Relaxed structures from a DFT study of a 4-layer stack of MoSe2 in AbA BaB AbA BaB stacking; sites lettered from the bottom, anions in capitals

They can include metastable forms, forms that only their symmetry keeps from distorting, and reference structures, such as a clean host or a free molecule. Many lattices were held, and may come from another functional.

A free-standing sheet (4 Mo and 8 Se atoms), relaxed in r2SCAN+rVV10:
12
Lattice="2.8598 -1.6511 0 2.8598 1.6511 0 0 0 37" pbc="T T F"
Se 0 0 6.974
Mo 1.907 0 8.634
Se 0 0 10.297
Se 1.907 0 13.552
Mo 0 0 15.214
Se 1.907 0 16.875
Se 0 0 20.125
Mo 1.907 0 21.786
Se 0 0 23.448
Se 1.907 0 26.703
Mo 0 0 28.366
Se 1.907 0 30.026

A free-standing sheet (4 Mo and 8 Se atoms), relaxed in rev-vdW-DF2:
12
Lattice="2.8525 -1.6469 0 2.8525 1.6469 0 0 0 38" pbc="T T F"
Se 0 0 7.534
Mo 1.902 0 9.212
Se 0 0 10.893
Se 1.902 0 14.056
Mo 0 0 15.737
Se 1.902 0 17.417
Se 0 0 20.583
Mo 1.902 0 22.263
Se 0 0 23.944
Se 1.902 0 27.107
Mo 0 0 28.788
Se 1.902 0 30.466

A free-standing sheet (4 Mo and 8 Se atoms), relaxed in optB86b-vdW:
12
Lattice="2.8502 -1.6456 0 2.8502 1.6456 0 0 0 38" pbc="T T F"
Se 0 0 7.516
Mo 1.9 0 9.194
Se 0 0 10.876
Se 1.9 0 14.05
Mo 0 0 15.731
Se 1.9 0 17.412
Se 0 0 20.588
Mo 1.9 0 22.269
Se 0 0 23.95
Se 1.9 0 27.124
Mo 0 0 28.806
Se 1.9 0 30.484

A free-standing sheet (4 Mo and 8 Se atoms), relaxed in LDA:
12
Lattice="2.8095 -1.6221 0 2.8095 1.6221 0 0 0 37" pbc="T T F"
Se 0 0 7.267
Mo 1.873 0 8.928
Se 0 0 10.594
Se 1.873 0 13.642
Mo 0 0 15.307
Se 1.873 0 16.972
Se 0 0 20.028
Mo 1.873 0 21.693
Se 0 0 23.358
Se 1.873 0 26.406
Mo 0 0 28.072
Se 1.873 0 29.733
